Relaxed structures: GaAs0.875P0.125/Al0.125Ga0.875As0.875P0.125 on GaAs(001)

Each layer is strained to the substrate's lattice, and an alloy is one quasirandom cell.

A superlattice of the two layers (Al3As43Ga45P5), relaxed in r2SCAN:
96
Lattice="7.9917 0 0 0 7.9917 0 0 0 33.6026" pbc="T T T"
Ga 3.998 0 0.698
Ga 4.041 3.996 0.734
Ga 7.947 3.999 0.724
Ga 7.99 7.989 0.688
As 1.995 0 2.097
As 5.998 0 2.098
As 1.995 3.996 2.094
P 5.998 3.996 2.095
Ga 1.994 2.001 3.502
Ga 6 2.044 3.463
Ga 5.996 5.948 3.459
Ga 1.997 5.991 3.498
As 4.005 2.005 4.885
As 7.984 2.005 4.906
As 4.005 5.987 4.884
As 7.984 5.987 4.888
Ga 4.004 0 6.289
Ga 0.001 4.007 6.313
Ga 3.997 3.996 6.297
Ga 7.986 7.982 6.305
As 2.007 4.005 7.711
As 5.986 4.005 7.711
As 2.008 7.982 7.711
As 5.987 7.982 7.712
Ga 2.001 2.004 9.106
Ga 5.992 1.998 9.099
Ga 2.046 5.986 9.147
Ga 5.949 5.993 9.137
As 4.003 2.005 10.509
As 7.986 2.006 10.508
P 4.005 5.985 10.508
As 7.986 5.987 10.505
Ga 4.041 4.041 11.891
Ga 7.948 4 11.929
Ga 3.999 7.945 11.854
Ga 7.99 7.989 11.896
As 2.008 4.006 13.275
P 5.984 4.005 13.276
As 2.009 7.982 13.279
As 5.984 7.984 13.281
Ga 5.983 2.047 14.635
Ga 2.007 2.002 14.669
Ga 5.992 5.946 14.653
Ga 1.999 5.99 14.693
As 4.003 2.005 16.079
As 7.983 2.004 16.057
As 4.005 5.987 16.084
As 7.982 5.988 16.078
Ga 4.004 0.001 17.489
Al 7.985 0.004 17.473
Ga 0 3.992 17.484
Ga 3.996 3.995 17.496
As 1.992 0 18.893
As 6.001 0 18.894
As 1.994 3.995 18.895
As 5.998 3.995 18.896
Ga 1.998 2.004 20.308
Ga 5.994 1.997 20.301
Ga 1.994 5.987 20.311
Ga 5.997 5.993 20.302
As 4.002 2.006 21.71
As 7.985 2.006 21.714
As 4.003 5.984 21.709
As 7.983 5.985 21.729
Ga 7.99 0.008 23.114
Ga 4.039 3.997 23.136
Ga 3.997 7.99 23.099
Ga 7.945 3.987 23.154
As 2.006 0.012 24.514
As 5.985 0.008 24.513
As 2.006 3.986 24.511
P 5.982 3.986 24.511
Al 2.042 2.003 25.936
Ga 5.947 2.043 25.899
Ga 5.989 5.946 25.859
Ga 1.999 5.99 25.895
P 4.002 2.006 27.284
As 7.983 2.004 27.28
As 4.003 5.988 27.286
As 7.981 5.988 27.286
Ga 4.004 0.046 28.65
Al 7.982 0.005 28.683
Ga 3.997 3.951 28.656
Ga 7.989 3.993 28.695
As 2.004 0.009 30.08
As 5.985 0.008 30.082
As 2.008 3.987 30.082
As 5.983 3.988 30.083
Ga 2.001 2.004 31.506
Ga 5.99 1.998 31.498
Ga 2.008 5.987 31.489
Ga 5.983 5.994 31.479
As 4.002 2.007 32.912
As 7.985 2.006 32.905
As 4.003 5.986 32.909
As 7.984 5.986 32.887
